Relaxed crystal structures

CeCo5As3 (Cmcm), relaxed in PBE:
{"group": "Cmcm", "cell": {"a": 3.73, "b": 11.879, "c": 11.714}, "sites": [["Ce", "4c", 0, 0.8372, 0.25], ["Co", "4a", 0, 0, 0], ["Co", "8f", 0, 0.5531, 0.1415], ["Co", "8f", 0, 0.1945, 0.0691], ["As", "4c", 0, 0.1087, 0.25], ["As", "8f", 0, 0.3806, 0.0441]]}
